Relaxed structures from a DFT study of these cases:
- solid TiBr4; molecular crystal, 8 formula units per primitive cell
- gaseous TiBr4; 8 formula units per primitive cell

They can include metastable forms, forms that only their symmetry keeps from distorting, and reference structures, such as a clean host or a free molecule. Many lattices were held, and may come from another functional.

The crystal (TiBr4), relaxed in rev-vdW-DF2 with the lattice free:
{"group": "Pa-3", "cell": {"a": 11.147}, "sites": [["Br", "8c", 0.2494, 0.2494, 0.2494], ["Br", "24d", 0.0057, 0.2492, 0.0098], ["Ti", "8c", 0.1287, 0.1287, 0.1287]]}
